Relaxed structures: Cmcm HfSi2(010) on Cmcm TiSi2(010)

1 cell of HfSi2(010) on 1 of TiSi2(010), with [001] along [100]; the film is strained by −2.4% and −3.2% in the plane and +2.6% along its normal. The learned potential PET-MAD placed the film on the substrate, for up to three pairs of terminations. DFT then relaxed up to 6 Å on each side of the interface, with the rest of the substrate held and the rest of the film rigid, and the same atoms of each slab alone.

The interface (4 Hf, 16 Si and 4 Ti atoms), relaxed in r2SCAN+rVV10:
24
Lattice="3.5224 0 0 0 3.5634 0 0 0 40.32" pbc="T T F"
Si 3.518 0.892 7.148
Si 1.759 2.679 7.164
Ti 1.759 0.892 9.178
Si 3.52 2.674 9.665
Si 3.522 0.89 11.282
Ti 1.761 2.673 11.902
Si 1.762 0.891 13.861
Si 0 2.672 13.876
Ti 0.001 0.89 15.851
Si 1.762 2.671 16.472
Si 1.762 0.889 18.002
Ti 0.001 2.671 18.624
Hf 1.762 0.888 20.644
Si 0.001 2.67 21.293
Si 1.762 2.67 22.857
Hf 0.001 0.888 23.704
Si 1.762 0.888 25.835
Si 0.001 2.67 25.826
Hf 1.762 2.67 27.96
Si 0.001 0.888 28.78
Si 1.762 0.885 30.351
Hf 0.001 2.667 31.079
Si 0 0.891 33.254
Si 1.76 2.669 33.27

The strained slab of Cmcm HfSi2(010) alone (4 Hf and 8 Si atoms), relaxed in r2SCAN+rVV10:
12
Lattice="3.5224 0 0 0 3.5634 0 0 0 25.6" pbc="T T F"
Hf 1.763 0.883 6.49
Si 0.002 2.665 6.833
Si 1.763 2.665 8.569
Hf 0.002 0.884 9.476
Si 1.763 0.884 11.602
Si 0.002 2.666 11.593
Hf 1.763 2.666 13.727
Si 0.001 0.884 14.547
Si 1.762 0.881 16.118
Hf 0.002 2.663 16.846
Si 0.001 0.887 19.021
Si 1.76 2.665 19.038

The interface (4 Hf, 16 Si and 4 Ti atoms), relaxed in r2SCAN+rVV10:
24
Lattice="3.5224 0 0 0 3.5634 0 0 0 40.32" pbc="T T F"
Ti 3.519 0.891 7.146
Si 1.758 2.673 7.328
Si 1.76 0.889 9.056
Ti 0.001 2.67 9.725
Si 0 0.891 11.678
Si 1.761 2.673 11.685
Ti 1.761 0.891 13.665
Si 0 2.673 14.21
Si 0.001 0.891 15.797
Ti 1.762 2.673 16.418
Si 1.762 0.891 18.388
Si 0.001 2.673 18.403
Hf 0.001 0.891 20.524
Si 1.762 2.673 21.323
Si 0.001 2.673 22.878
Hf 1.762 0.891 23.684
Si 0.001 0.891 25.822
Si 1.763 2.673 25.812
Hf 0.001 2.673 27.946
Si 1.762 0.892 28.766
Si 0.001 0.889 30.337
Hf 1.763 2.67 31.065
Si 1.762 0.894 33.24
Si 3.521 2.672 33.257

The interface (4 Hf, 16 Si and 4 Ti atoms), relaxed in r2SCAN+rVV10:
24
Lattice="3.5224 0 0 0 3.5634 0 0 0 40.32" pbc="T T F"
Si 1.762 0.889 6.865
Ti 0 2.671 7.455
Si 0.002 0.893 9.407
Si 1.763 2.675 9.429
Ti 1.761 0.891 11.425
Si 0 2.673 11.996
Si 0 0.891 13.573
Ti 1.761 2.672 14.166
Si 1.762 0.89 16.128
Si 0 2.672 16.144
Ti 0.001 0.89 18.117
Si 1.763 2.671 18.69
Si 1.763 0.89 20.251
Hf 0.002 2.671 21.09
Si 0.001 0.889 23.209
Si 1.763 2.671 23.216
Hf 1.762 0.889 25.344
Si 0.001 2.671 26.165
Si 1.762 2.671 27.729
Hf 0.002 0.889 28.548
Si 1.761 0.891 30.678
Si 3.521 2.673 30.662
Hf 1.76 2.671 32.764
Si 3.522 0.889 33.518

The strained slab of Cmcm HfSi2(010) alone (4 Hf and 8 Si atoms), relaxed in r2SCAN+rVV10:
12
Lattice="3.5224 0 0 0 3.5634 0 0 0 26.88" pbc="T T F"
Si 1.763 0.888 6.847
Hf 0.002 2.67 7.58
Si 0.003 0.888 9.699
Si 1.763 2.669 9.714
Hf 1.765 0.887 11.838
Si 0.003 2.669 12.658
Si 1.765 2.67 14.223
Hf 0.004 0.887 15.041
Si 1.764 0.889 17.171
Si 0.001 2.671 17.155
Hf 1.763 2.669 19.258
Si 0.002 0.887 20.011
